Relaxed structures: Rh3Au on amorphous SiO2

The learned potential PET-MAD made the oxide and the electrode by melting and quenching. DFT then relaxed the atoms toward forces of 0.1 eV/Å.

A periodic stack of oxide and electrode (Au21O68Rh62Si34), relaxed in r2SCAN:
185
Lattice="10.5 0 0 0 10.5 0 0 0 26.4314" pbc="T T T"
O 4.042 8.127 0.042
O 1.944 3.727 0.051
O 5.226 0.128 0.246
Si 5.644 1.699 0.158
O 4.311 2.572 0.319
Si 2.448 7.838 0.281
O 1.99 6.28 0.369
O 6.649 8.406 0.395
O 8.515 3.874 0.488
Si 5.183 9.07 0.701
O 9.054 9.566 0.652
Si 3.037 3.17 1.087
O 6.789 1.974 1.262
Si 7.993 8.538 1.299
O 2.005 8.796 1.507
O 8.767 7.121 1.619
Si 8.125 2.802 1.676
O 2.285 2.013 1.906
O 9.347 1.768 1.996
O 3.574 4.295 2.125
O 4.916 9.031 2.299
O 7.484 8.988 2.765
O 0.273 10.079 2.906
Si 1.774 9.415 3.007
O 7.718 3.564 3.051
Si 8.958 6.814 3.193
Si 9.977 0.962 3.287
Si 6.021 9.271 3.45
Si 2.193 1.738 3.5
O 2.663 0.171 3.597
Si 3.799 4.248 3.732
O 9.977 5.619 3.764
O 6.155 0.301 3.888
O 0.646 1.88 3.968
O 7.536 6.554 3.957
O 2.213 8.166 3.955
O 5.362 4.159 4.097
O 9.796 7.93 4.107
O 8.782 0.725 4.33
O 3.076 2.871 4.266
O 3.196 5.63 4.315
Si 6.843 3.6 4.42
O 5.638 8.418 4.733
Si 7.293 0.716 4.979
Si 10.285 6.661 5.046
Si 2.668 7.004 4.991
O 6.795 2.227 5.248
O 7.56 4.513 5.534
Si 7.6 6.105 5.536
O 1.235 6.624 5.708
O 9.073 6.518 6.145
O 3.735 7.497 6.094
Si 5.309 7.981 6.279
O 7.313 10.298 6.285
O 6.3 6.616 6.352
Au 3.976 0.178 7.826
Au 5.525 2.517 7.931
Rh 6.266 9.338 7.899
Au 7.856 1.242 7.974
Au 4.156 4.781 7.998
Au 1.492 1.285 8.083
Au 9.911 3.035 8.231
Au 0.239 5.685 8.276
Rh 9.932 10.211 8.594
Rh 5.99 6.797 8.725
Au 1.119 8.242 8.713
Au 8.196 5.13 8.976
Rh 8.38 8.086 9.334
Rh 3.837 8.462 9.324
Rh 1.803 3.817 9.442
Rh 2.605 6.139 9.524
Rh 3.51 2.116 9.689
Rh 5.837 4.344 10.038
Rh 5.648 0.851 10.133
Rh 7.89 2.677 10.199
Rh 2.355 10.359 10.322
Rh 6.125 8.731 10.391
Rh 8.136 10.46 10.402
Rh 10.347 1.372 10.537
Rh 10.163 3.915 10.92
Au 9.982 6.612 10.918
Rh 4.657 6.55 11.027
Rh 10.459 9.333 11.034
Rh 7.249 6.311 11.211
Rh 2.214 7.857 11.271
Rh 3.769 3.868 11.473
Rh 1.696 5.339 11.799
Rh 1.555 2.401 11.995
Rh 6.126 2.523 12.138
Rh 3.907 1.281 12.16
Rh 8.141 8.568 12.165
Rh 8.117 4.101 12.447
Au 4.201 9.136 12.424
Rh 6.441 0.023 12.472
Rh 8.6 1.569 12.459
Rh 5.671 4.95 12.846
Rh 1.716 10.219 12.835
Rh 3.454 6.586 13.31
Rh 6.037 7.451 13.329
Au 0.548 7.552 13.343
Rh 9.723 10.039 13.45
Rh 10.495 4.446 13.499
Rh 8.582 6.396 13.497
Rh 2.705 4.161 13.864
Rh 10.487 1.898 14.139
Rh 2.552 1.687 14.376
Rh 7.16 1.651 14.547
Rh 4.888 3.006 14.505
Rh 4.825 0.354 14.596
Rh 7.339 9.373 14.563
Rh 2.744 8.564 14.732
Rh 7.26 4.379 14.879
Rh 5.017 5.75 15.243
Rh 1.682 6.045 15.24
Rh 9.547 8.259 15.432
Rh 1.041 10.317 15.422
Rh 7.334 6.93 15.627
Rh 9.618 5.508 15.702
Rh 5.191 8.466 15.678
Rh 9.026 0.365 15.794
Rh 8.973 2.944 15.942
Rh 1.072 3.536 15.862
Rh 3.441 4.369 16.584
Rh 3.563 1.875 16.655
Rh 1.171 8.132 16.839
Rh 3.278 9.816 16.835
Rh 3.427 7.024 16.876
Rh 5.655 0.305 16.962
Au 6.001 3.007 17.011
Rh 7.521 9.156 17.155
Au 1.129 1.409 17.605
Au 7.746 4.913 17.733
Au 1.237 5.589 17.9
Au 5.943 6.969 17.93
Au 9.307 7.121 18.031
Au 8.05 1.358 18.057
Au 10.03 9.792 18.128
Au 10.042 3.499 18.324
O 3.487 10.101 20.358
O 3.533 2.446 20.492
O 4.831 4.954 20.483
O 5.136 7.723 20.628
O 8.058 0.805 20.672
O 10.124 9.507 20.899
O 6.016 2.662 21.043
Si 3.131 1.016 21.149
Si 4.683 9.241 21.088
O 5.803 10.432 21.118
Si 4.607 3.481 21.174
O 1.523 0.974 21.326
Si 6.686 1.264 21.442
Si 5.096 6.271 21.437
Si 8.79 10.185 21.605
Si 0.574 10.357 21.971
O 6.432 5.889 22.342
O 7.72 9.168 22.278
O 3.837 6.311 22.473
O 3.897 1.001 22.615
O 4.18 8.966 22.61
O 9.746 0.494 22.693
O 4.098 3.769 22.706
O 7.247 1.466 22.955
O 1.362 9.433 23.018
Si 3.818 5.123 23.591
Si 4.285 10.244 23.601
Si 7.094 9.053 23.799
Si 6.502 6.059 23.998
O 6.409 7.656 24.119
O 5.848 10.11 24.102
O 8.596 3.326 24.312
Si 7.651 2.019 24.42
O 2.42 5.163 24.393
O 5.13 5.359 24.553
Si 1.619 9.636 24.606
O 8.46 9.161 24.651
O 3.114 10.299 24.734
O 7.798 5.613 24.882
O 6.23 2.222 25.168
O 1.688 8.218 25.333
O 0.357 10.404 25.28
O 8.5 1.07 25.416
Si 8.863 4.482 25.433
O 10.408 5.045 25.44
Si 9.277 10.184 25.601
Si 1.52 5.099 25.761

A periodic stack of oxide and electrode (Au21O68Rh62Si34), relaxed in r2SCAN:
185
Lattice="10.5 0 0 0 10.5 0 0 0 27.292" pbc="T T T"
O 3.848 0.379 0.091
O 2.87 3.911 0.592
O 5.46 8.883 0.87
O 10.22 7.878 1.042
Si 6.865 8.107 0.992
Si 0.713 6.613 1.232
Si 4.428 10.038 1.315
O 8.009 9.183 1.353
O 10.378 5.238 1.474
O 1.877 1.662 1.887
O 3.161 9.235 1.942
O 10.244 10.417 1.915
Si 2.624 3.127 2.009
Si 9.481 8.99 1.982
O 6.716 6.96 2.167
O 5.166 0.629 2.267
O 10.08 2.632 2.376
O 1.623 7.094 2.502
Si 0.436 1.237 2.554
Si 0.059 4.163 2.678
O 3.995 2.883 2.822
O 4.154 6.907 2.849
O 1.664 4.049 2.944
Si 2.914 7.962 2.911
Si 5.639 7.292 3.327
Si 4.736 1.6 3.475
O 9.256 8.417 3.497
O 5.759 8.924 3.652
O 9.822 4.894 3.884
O 0.679 0.77 4.109
O 5.975 2.223 4.334
O 2.812 8.625 4.391
O 3.811 0.723 4.474
O 8.706 2.227 4.566
O 5.896 6.949 4.924
Si 7.247 2.85 5.048
O 7.447 4.487 4.97
Si 9.025 8.297 5.101
Si 8.972 5.094 5.224
Si 6.021 8.588 5.253
Si 3.388 9.875 5.269
O 9.043 6.704 5.548
Si 0.568 0.131 5.597
O 7.572 8.901 5.625
O 10.176 9.268 5.729
O 4.773 9.324 6.026
Si 9.239 2.44 6.131
O 2.079 10.322 6.149
O 9.684 4.026 6.289
O 10.336 1.316 6.503
O 7.635 2.403 6.629
Au 7.164 6.752 8.09
Au 4.436 5.857 8.158
Au 2.586 3.803 8.322
Au 1.732 6.509 8.698
Au 4.799 8.405 8.94
Au 0.849 1.578 9.005
Au 8.067 4.096 8.982
Au 5.106 3.339 9.25
Au 3.554 0.547 9.406
Au 7.13 1.552 9.576
Au 0.296 4.262 9.707
Rh 0.221 8.387 9.908
Rh 9.102 6.318 10.197
Au 8.976 10.236 10.229
Rh 6.178 5.651 10.274
Rh 7.307 8.087 10.517
Rh 2.666 8.309 10.72
Rh 3.297 5.533 10.764
Rh 5.693 10.037 10.845
Au 2.571 2.777 10.905
Rh 1.22 0.044 11.118
Rh 9.567 2.275 11.071
Rh 0.906 6.455 11.418
Rh 5.191 1.987 11.582
Rh 7.379 3.633 11.612
Rh 4.975 7.477 11.61
Rh 3.578 10.369 12.066
Rh 9.386 8.128 12.182
Rh 7.41 0.873 12.293
Rh 7.607 6.167 12.341
Rh 5.071 4.665 12.359
Rh 9.693 4.686 12.378
Rh 6.761 8.907 12.934
Rh 9.873 0.025 12.986
Rh 0.922 2.064 12.973
Rh 1.67 4.423 13.005
Rh 1.39 8.765 13.01
Au 3.058 6.578 13.292
Rh 3.619 2.604 13.396
Rh 8.9 2.537 13.538
Rh 6.297 2.913 13.874
Rh 0.186 6.579 13.914
Rh 5.404 0.512 14.037
Rh 4.119 8.8 13.998
Rh 5.78 6.602 14.084
Au 2.388 0.388 14.467
Rh 8.326 7.486 14.573
Rh 7.985 0.078 14.72
Rh 7.862 4.913 14.683
Rh 4.317 4.651 14.9
Rh 10.349 4.14 15.092
Rh 10.215 9.143 15.148
Rh 10.438 1.426 15.347
Rh 2.105 2.963 15.437
Rh 6.16 8.84 15.493
Rh 1.958 5.675 15.581
Rh 2.103 8.309 15.632
Rh 4.688 2.191 15.843
Rh 8.039 2.467 15.933
Rh 4.245 6.946 16.265
Rh 9.979 6.488 16.359
Rh 4.142 10.216 16.524
Rh 6.138 4.111 16.65
Rh 6.865 6.553 16.586
Rh 6.563 0.604 16.884
Rh 8.293 8.859 16.93
Rh 1.445 0.051 16.955
Rh 3.359 4.275 17.304
Rh 8.596 4.594 17.279
Au 9.386 0.752 17.739
Au 0.545 3.246 17.659
Rh 0.329 8.465 17.679
Rh 3.031 1.792 17.757
Rh 5.556 8.468 17.953
Rh 2.919 8.54 18.058
Au 1.453 6.083 18.245
Rh 7.241 2.604 18.437
Rh 4.922 0.404 18.836
Au 8.654 6.947 18.766
Rh 6.526 5.111 18.921
Au 4.17 6.243 18.933
Rh 4.858 3.029 19.026
Au 7.528 9.853 19.269
O 0.417 3.299 20.231
O 2.8 2.321 20.85
O 5.342 0.741 20.967
O 6.486 5.517 21.104
Si 1.256 2.259 21.244
O 0.657 0.751 21.296
Si 4.381 2.189 21.3
O 0.364 8.469 21.271
Si 0.053 4.272 21.526
O 8.947 4.304 21.685
O 0.586 5.805 21.675
O 8.707 6.888 21.842
Si 7.903 5.498 21.981
O 5.202 3.403 22.055
Si 10.31 7.17 22.086
Si 0.468 9.877 22.127
Si 5.647 4.87 22.438
Si 5.077 0.17 22.495
O 0.888 3.261 22.518
O 4.35 9.224 22.642
O 4.029 1.363 22.795
O 9.548 9.861 22.958
O 4.43 5.638 23.139
O 1.738 9.691 23.111
O 7.039 5.073 23.32
O 6.434 0.263 23.383
O 10.377 7.543 23.693
Si 3.107 9.09 23.704
O 2.956 7.536 24.131
Si 9.389 8.764 24.18
O 0.095 1.664 24.447
O 7.947 8.049 24.391
Si 4.064 6.417 24.522
Si 6.561 0.523 24.987
O 5.421 7.177 24.992
O 3.519 9.931 25.009
O 8.022 1.154 25.357
Si 9.617 0.835 25.508
O 5.275 1.4 25.467
Si 6.717 8.019 25.454
O 9.771 9.694 25.471
O 2.558 1.791 25.641
O 3.457 5.374 25.623
Si 1.025 2.296 25.679
O 6.391 9.584 25.709
Si 3.799 0.783 25.837
O 1.175 3.907 25.901
Si 2.295 4.85 26.655
O 10.472 1.536 26.757
O 7.189 7.393 26.874
O 1.643 6.232 27.243

A periodic stack of oxide and electrode (Au21O68Rh62Si34), relaxed in r2SCAN:
185
Lattice="10.5 0 0 0 10.5 0 0 0 27.5798" pbc="T T T"
Si 2.768 6.08 0.153
Si 1.307 10.337 0.221
O 0.688 8.869 0.353
O 0.385 2.897 0.511
Si 0.08 7.403 0.588
O 1.253 6.288 0.707
O 3.604 5.189 1.241
O 6.236 9.074 1.158
Si 3.714 3.554 1.345
O 1.248 0.679 1.604
Si 0.995 2.266 1.897
O 9.618 7.526 1.854
O 5.048 2.968 2.038
O 2.413 3.008 2.154
O 6.859 0.955 2.341
Si 6.612 9.831 2.535
Si 6.078 2.221 3.042
O 10.446 2.434 3.12
O 7.956 9.12 3.183
Si 9.147 7.99 3.315
O 5.217 9.686 3.373
O 6.988 3.405 3.689
O 8.596 6.634 4.006
O 0.001 8.386 4.169
O 2.912 0.722 4.273
O 5.348 1.541 4.321
Si 4.466 0.177 4.428
Si 10.181 2.883 4.67
O 10.248 4.516 4.677
O 4.296 5.283 4.8
O 1.975 6.544 5.06
Si 9.264 5.723 5.166
O 8.693 2.549 5.34
Si 7.363 3.57 5.276
Si 0.823 7.662 5.411
O 0.865 2.144 5.505
Si 2.376 1.519 5.633
O 3.385 2.788 5.819
O 7.973 4.987 5.817
Si 3.404 6.277 5.832
O 4.451 9.892 5.819
Si 4.374 4.051 5.926
O 5.932 3.523 6.101
O 10.13 6.74 6.11
O 1.565 8.794 6.273
O 3.798 7.683 6.489
Si 3.139 9.3 6.69
O 2.476 0.454 6.846
O 3.617 5.08 7.011
Au 9.209 0.302 8.197
Au 1.151 3.273 8.693
Au 8.529 5.471 8.695
Au 8.913 8.125 8.72
Au 5.75 4.713 8.923
Au 4.032 9.376 8.978
Au 1.047 6.016 9.108
Au 6.734 10.088 9.105
Au 6.226 7.363 9.193
Au 1.192 0.182 9.367
Au 5.121 1.613 9.869
Rh 7.74 3.258 9.973
Rh 3.808 6.379 10.037
Rh 3.544 3.811 10.206
Rh 9.726 1.845 10.304
Rh 2.064 8.199 10.353
Rh 10.052 4.379 10.702
Rh 9.173 9.802 10.792
Rh 10.287 7.442 11.085
Rh 1.586 2.426 11.153
Rh 3.055 0.161 11.302
Rh 8.047 6.183 11.277
Rh 7.38 1.124 11.526
Rh 5.814 3.842 11.478
Rh 6.93 8.69 11.525
Rh 4.259 8.336 11.671
Au 1.987 5.27 11.759
Rh 5.657 6.31 12.022
Rh 0.862 9.592 12.203
Rh 3.915 2.404 12.355
Rh 5.298 0.13 12.513
Au 8.239 3.637 12.624
Rh 9.743 0.968 12.711
Rh 9.934 5.76 12.996
Rh 8.989 8.628 13.105
Rh 0.356 3.327 13.153
Rh 1.436 7.418 13.259
Rh 1.866 1.187 13.462
Rh 3.132 9.48 13.722
Rh 6.186 2.291 13.755
Rh 5.92 8.457 13.844
Rh 7.641 6.446 13.904
Au 4.925 4.642 13.97
Rh 3.798 6.996 14.027
Rh 7.594 0.147 14.079
Au 2.175 4.823 14.494
Rh 9.163 2.15 14.891
Rh 3.715 2.422 14.944
Au 10.395 10.104 15.038
Rh 5.197 0.307 15.122
Rh 7.386 4.108 15.128
Rh 10.14 7.332 15.121
Rh 10.006 4.572 15.274
Rh 1.126 2.478 15.586
Rh 7.838 8.543 15.56
Rh 1.965 8.107 15.752
Rh 2.59 0.246 15.88
Rh 5.984 6.531 15.9
Rh 4.462 8.616 16.047
Rh 7.157 1.538 16.397
Rh 3.553 6.085 16.519
Rh 8.397 6.069 16.506
Rh 5.274 3.981 16.647
Rh 0.991 5.792 16.901
Rh 2.758 3.741 17.082
Rh 10.034 1.483 17.318
Rh 4.527 1.553 17.278
Rh 8.521 3.546 17.377
Rh 8.634 9.999 17.393
Rh 6.091 9.881 17.534
Rh 0.861 9.797 17.602
Rh 10.111 7.726 17.809
Rh 7.527 7.817 18.129
Rh 1.938 1.56 18.17
Rh 0.42 3.688 18.154
Rh 6.522 5.399 18.336
Rh 5.018 7.542 18.277
Au 3.547 9.893 18.538
Rh 6.413 2.859 18.585
Au 2.261 7.499 18.582
Au 9.119 5.604 19.112
Au 3.898 5.239 19.162
Au 3.913 2.593 19.678
O 7.685 2.111 20.365
O 10.135 3.238 20.75
O 10.257 0.572 20.88
Si 9.278 1.874 21
O 0.34 8.388 21.13
O 0.877 5.617 21.43
O 6.1 0.61 21.886
Si 7.028 1.939 21.924
Si 0.067 4.272 21.928
Si 0.08 9.815 21.908
Si 0.864 7.139 22.06
O 8.577 1.836 22.48
O 2.328 7.564 22.636
O 9.255 4.812 22.743
O 9.221 9.692 22.764
O 1.43 10 22.848
O 6.275 2.991 22.917
O 4.131 9.511 22.907
O 0.898 3.354 22.987
Si 5.462 10.374 23.21
O 10.298 7.126 23.289
Si 2.648 8.998 23.361
O 6.723 9.5 23.774
Si 9.642 5.816 23.974
Si 8.316 9.773 24.085
O 5.024 1.092 24.207
Si 5.653 2.592 24.392
Si 0.8 3.578 24.6
O 8.452 0.707 24.803
O 0.378 5.137 24.792
O 4.617 3.71 24.903
O 8.358 6.171 24.875
O 2.674 8.797 24.98
O 8.884 8.707 25.137
O 2.178 3.067 25.228
O 10.169 2.788 25.419
O 6.725 2.466 25.592
Si 3.408 3.771 25.98
Si 8.465 7.392 25.951
Si 7.671 1.265 26.104
O 2.928 5.273 26.327
O 4.969 9.094 26.256
Si 3.399 8.87 26.442
O 0.466 0.663 26.697
O 7.101 7.726 26.722
O 6.978 10.492 26.768
Si 10.203 2.079 26.866
O 9.659 6.971 26.927
Si 6.315 9.086 27.134
O 8.652 1.858 27.232
O 2.818 10.133 27.27
O 3.734 3.014 27.377
O 3.3 7.554 27.379

A periodic stack of oxide and electrode (Au21O68Rh62Si34), relaxed in r2SCAN:
185
Lattice="10.5 0 0 0 10.5 0 0 0 26.7111" pbc="T T T"
Si 7.416 4.152 0.244
O 6.141 5.143 0.214
Si 4.598 5.556 0.484
O 2.727 2.173 0.748
O 0.175 2.955 0.69
O 8.786 4.891 0.689
O 8.687 9.68 1.064
O 7.224 2.929 1.289
O 0.787 5.473 1.27
O 4.441 6.949 1.3
Si 3.439 8.218 1.305
Si 10.137 4.33 1.371
O 3.953 4.416 1.421
Si 3.6 2.921 1.873
O 2.003 7.762 1.893
O 9.841 7.522 2.016
O 4.942 2.046 2.054
Si 0.772 6.787 2.227
O 4.067 9.39 2.215
Si 9.181 8.937 2.414
Si 6.42 2.43 2.598
O 9.856 4.125 2.964
O 2.664 3.056 3.183
O 7.855 8.866 3.334
O 10.345 9.67 3.267
O 7.273 1.258 3.366
O 6.186 3.603 3.709
O 7.123 6.345 3.705
O 0.516 1.549 3.849
O 0.784 6.223 3.761
Si 4.333 9.563 3.783
O 4.764 0.57 4.202
Si 6.923 7.904 4.21
Si 1.67 2.573 4.341
Si 10.439 4.925 4.26
O 5.424 8.47 4.263
Si 10.498 0.166 4.526
O 2.927 9.436 4.581
Si 7.706 1.103 4.952
O 0.96 3.888 5.008
O 9.057 0.324 5.195
O 9.21 5.369 5.212
Si 7.708 5.96 5.214
Si 6.413 3.465 5.316
O 2.522 1.702 5.396
O 7.794 2.625 5.512
Si 2.547 0.082 5.695
O 7.535 7.521 5.712
Si 5.082 0.942 5.773
O 0.955 10.233 5.785
O 6.593 0.343 5.881
O 5.194 2.568 5.937
O 6.654 4.938 5.922
O 3.929 0.144 6.626
Au 1.551 4.051 7.545
Au 7.433 5.412 8.587
Au 7.864 10.496 8.654
Au 7.558 2.747 8.829
Au 3.686 5.38 8.807
Au 1.182 6.64 8.84
Au 0.142 9.748 8.782
Au 4.674 2.793 9.01
Rh 10.318 1.956 9.21
Au 2.994 8.791 9.217
Au 2.445 0.961 9.307
Rh 10.008 4.487 9.267
Rh 7.076 8.015 9.299
Rh 5.265 0.182 9.545
Rh 1.872 3.47 10.048
Rh 9.185 6.81 10.101
Rh 5.661 6.064 10.521
Rh 8.56 1.313 10.903
Rh 5.225 8.533 10.905
Rh 8.642 9.205 10.888
Rh 0.78 8.323 10.974
Rh 8.199 4.598 11.112
Rh 3.21 6.784 11.133
Rh 6.294 2.636 11.338
Rh 4.112 4.101 11.318
Au 0.718 0.442 11.535
Rh 4.008 1.278 11.614
Rh 10.268 3.067 11.608
Au 0.687 5.6 11.563
Rh 6.425 0.065 11.796
Rh 3.083 9.407 11.978
Rh 7.351 7.23 12.127
Rh 2.136 2.893 12.527
Rh 6.244 4.848 12.772
Rh 9.702 7.808 12.877
Rh 8.16 2.692 13.096
Rh 8.761 10.463 13.099
Rh 1.862 7.494 13.21
Rh 2.916 5.171 13.332
Au 4.813 7.219 13.287
Rh 8.84 5.371 13.474
Rh 4.836 2.88 13.568
Rh 2.48 0.764 13.838
Rh 0.022 1.741 13.871
Rh 6.735 9.049 13.901
Rh 5.046 0.421 14.024
Rh 0.518 4.327 13.997
Rh 0.621 9.558 14.226
Rh 3.37 9.035 14.664
Rh 7.104 6.631 14.865
Rh 7.192 3.855 15.058
Rh 4.841 5.054 15.058
Rh 0.174 7.002 15.114
Rh 8.852 8.791 15.171
Au 7.947 1.095 15.404
Au 2.659 3.075 15.353
Rh 2.79 6.571 15.504
Rh 9.786 3.038 15.921
Rh 0.865 0.902 16.146
Rh 5.103 7.705 16.11
Rh 5.942 9.974 16.215
Rh 3.516 0.567 16.271
Rh 8.842 5.423 16.298
Rh 1.025 5.016 16.486
Au 5.169 2.69 16.617
Rh 1.636 8.71 16.589
Rh 6.259 5.421 17.167
Rh 7.86 7.634 17.18
Rh 3.572 4.88 17.338
Rh 9.886 9.542 17.354
Rh 7.673 3.291 17.563
Rh 10.294 6.957 17.699
Rh 6.819 1.021 17.89
Rh 1.624 2.928 17.945
Rh 9.63 1.479 18.012
Rh 3.293 7.314 17.98
Rh 9.924 4.178 18.332
Au 1.802 0.303 18.584
Au 4.457 10.012 18.574
Au 5.79 7.64 18.818
Rh 1.609 5.448 18.93
Au 7.853 9.483 19.116
Au 1.368 8.236 19.468
O 4.799 4.016 19.797
O 7.328 3.325 20.825
O 2.498 2.318 20.864
O 10.14 3.408 20.874
Si 3.598 3.569 20.858
Si 5.921 4.134 21.039
O 2.296 4.645 21
O 8.891 1.144 21.253
Si 1.243 3.353 21.296
O 10.346 9.219 21.33
Si 8.723 2.753 21.459
O 6.271 5.661 21.478
O 8.509 7.069 21.61
Si 9.638 0.016 22.125
O 4.753 3.514 22.063
Si 9.483 8.159 22.28
Si 7.249 6.48 22.473
O 1.121 3.159 22.899
O 8.665 9.46 22.934
O 8.572 3.005 23.044
O 0.135 0.717 23.183
O 6.623 7.765 23.227
O 10.345 7.395 23.412
O 7.771 5.465 23.61
O 2.07 5.38 23.673
Si 1.093 4.179 24.129
Si 8.526 4.159 24.173
O 3.226 7.638 24.163
O 4.952 9.634 24.305
O 10.061 4.554 24.505
Si 6.274 8.645 24.537
Si 0.378 0.281 24.73
O 1.033 9.31 24.727
Si 2.621 6.311 24.854
Si 0.293 7.878 24.904
Si 4.088 8.549 25.175
O 7.328 9.442 25.42
O 9.485 0.266 25.539
O 7.715 3.606 25.452
O 1.795 3.694 25.49
O 1.322 1.242 25.562
O 1.271 6.824 25.62
O 5.445 7.678 25.567
O 3.694 5.644 25.847
O 9.5 8.104 25.835
Si 8.732 9.495 26.175
Si 1.476 2.511 26.526
O 3.281 8.871 26.532

A periodic stack of oxide and electrode (Au21O68Rh62Si34), relaxed in r2SCAN:
185
Lattice="10.5 0 0 0 10.5 0 0 0 27.5179" pbc="T T T"
O 5.803 4.25 0.009
Si 0.832 5.917 0.173
O 1.474 1.647 0.403
Si 0.528 2.982 0.56
O 4.749 7.854 0.641
O 7.493 9.411 0.675
O 1.04 4.471 0.896
O 0.988 9.587 0.918
O 0.374 7.022 1.278
Si 5.705 4.943 1.449
O 6.947 6.053 1.618
O 4.215 5.548 1.669
O 9.942 2.711 1.75
Si 4.061 7.162 1.919
Si 1.093 8.324 1.934
O 6.449 0.593 2.217
O 2.61 7.816 2.187
Si 7.583 9.884 2.185
O 9.068 10.462 2.507
O 6.28 4.115 2.777
Si 7.416 5.319 3.026
O 8.942 4.806 3.077
Si 9.732 3.401 3.199
O 4.915 7.423 3.239
O 7.294 8.691 3.265
O 0.41 8.839 3.337
Si 5.644 0.843 3.568
Si 10.162 10.249 3.695
O 0.846 0.889 3.876
O 4.275 1.668 3.88
O 0.686 3.514 3.955
Si 6.25 7.699 4.077
O 5.233 9.873 4.108
O 8.857 2.447 4.168
O 7.104 6.313 4.259
O 6.702 1.389 4.657
Si 1.038 2.204 4.856
O 9.279 10.468 5.076
Si 3.821 1.501 5.463
Si 9.04 1.538 5.512
O 2.461 2.309 5.587
O 5.66 8.034 5.607
Si 5.113 9.553 5.708
O 3.718 10.424 5.969
O 10.473 2.065 6.093
Si 6.466 1.364 6.265
O 5.034 2.172 6.398
O 7.949 1.823 6.705
O 6.184 10.325 6.677
Au 1.422 7.361 7.701
Au 2.039 4.679 8.159
Au 10.047 3.26 8.44
Au 4.419 3.116 8.556
Au 3.164 9.105 9.583
Au 0.525 9.243 9.583
Au 4.523 6.582 9.749
Au 9.803 6.593 9.68
Au 7.149 6.638 9.81
Au 8.395 9.24 9.754
Au 5.768 9.272 9.874
Au 8.437 1.461 10.088
Rh 1.922 6.623 10.132
Au 0.599 1.378 10.238
Au 3.232 1.273 10.255
Rh 5.848 1.45 10.438
Rh 8.489 4.201 10.525
Rh 0.653 4.227 10.589
Rh 3.256 4.195 10.598
Rh 5.893 4.182 10.551
Rh 0.603 7.906 11.974
Rh 3.301 7.888 12.106
Rh 8.492 7.859 12.124
Rh 9.773 10.262 12.232
Rh 1.963 2.749 12.331
Rh 7.169 2.689 12.317
Rh 9.775 2.751 12.282
Rh 5.9 7.99 12.342
Rh 1.957 10.261 12.277
Rh 7.149 10.377 12.292
Rh 4.583 2.708 12.352
Rh 1.998 5.49 12.413
Rh 4.59 5.485 12.421
Rh 7.165 5.476 12.409
Rh 9.763 5.498 12.372
Rh 4.586 10.323 12.353
Au 0.62 1.336 14.143
Rh 5.879 1.226 14.174
Rh 3.28 1.312 14.196
Rh 8.473 1.312 14.17
Rh 0.629 4.013 14.283
Rh 3.265 4 14.301
Rh 5.876 4.013 14.287
Rh 8.491 4.007 14.269
Au 0.612 6.654 14.338
Rh 0.631 9.226 14.29
Rh 3.288 9.214 14.334
Rh 8.436 9.207 14.309
Rh 3.299 6.647 14.39
Rh 8.442 6.638 14.401
Rh 5.867 6.694 14.415
Rh 7.171 0.031 16.149
Rh 4.575 2.62 16.139
Rh 7.176 2.64 16.133
Rh 9.778 2.674 16.149
Rh 1.956 0.043 16.224
Rh 4.584 0.026 16.173
Rh 9.801 0.03 16.172
Rh 1.96 2.652 16.177
Rh 4.559 5.285 16.237
Rh 7.179 5.286 16.234
Rh 7.169 7.952 16.248
Rh 1.941 5.293 16.293
Rh 9.789 5.295 16.288
Rh 1.933 7.941 16.32
Rh 9.794 7.929 16.321
Rh 4.579 7.954 16.261
Rh 0.605 1.335 18.04
Rh 8.496 1.335 18.015
Rh 5.882 1.345 18.066
Rh 3.26 1.361 18.073
Rh 0.566 3.919 18.084
Rh 8.515 3.88 18.134
Rh 3.263 6.614 18.133
Rh 0.67 6.591 18.235
Rh 5.821 6.592 18.191
Rh 0.59 9.259 18.157
Rh 8.541 9.302 18.155
Au 3.192 3.974 18.401
Au 5.859 3.954 18.354
Au 8.473 6.621 18.41
Au 5.908 9.238 18.407
Au 3.223 9.247 18.459
O 8.795 4.06 20.224
Si 0.033 4.069 20.529
O 0.77 5.639 20.544
O 0.97 2.685 20.665
O 2.066 0.299 21.655
O 2.094 7.945 21.7
Si 8.412 4.436 21.804
Si 1.5 6.387 21.84
Si 1.168 1.674 21.928
O 8.283 6.051 21.929
O 9.212 8.502 21.982
O 10.171 0.937 22.106
O 9.946 4.02 22.191
O 2.615 5.275 22.288
O 7.1 3.728 22.436
Si 1.968 9.392 22.509
Si 9.663 9.955 22.647
Si 9.261 7.05 22.76
O 0.298 6.56 22.892
O 1.963 2.676 23.029
O 4.478 3.519 23.186
Si 2.909 4.017 23.306
O 0.548 9.447 23.346
O 8.261 10.265 23.372
Si 6.035 3.214 23.576
O 3.028 9.57 23.721
O 6.358 1.62 23.826
O 8.764 6.908 24.296
Si 7.644 0.817 24.406
O 8.851 1.865 24.751
O 2.673 4.786 24.76
O 6.339 3.955 24.971
O 2.116 7.55 24.993
Si 2.578 9.119 25.216
Si 2.846 6.193 25.568
O 4.418 6.56 25.764
O 7.381 10.487 25.779
Si 8.935 6.635 25.877
O 1.536 10.139 25.963
O 6.366 8.173 26.131
O 3.906 9.142 26.127
Si 9.173 2.083 26.316
Si 6.995 4.152 26.425
O 7.841 5.531 26.362
O 10.33 6.011 26.427
O 8.868 8.157 26.466
O 10.356 3.137 26.602
Si 4.859 7.912 26.556
Si 7.572 9.111 26.63
O 7.838 2.825 26.894
O 9.777 0.677 26.965
O 2.309 6.151 27.096
Si 0.839 0.241 27.311
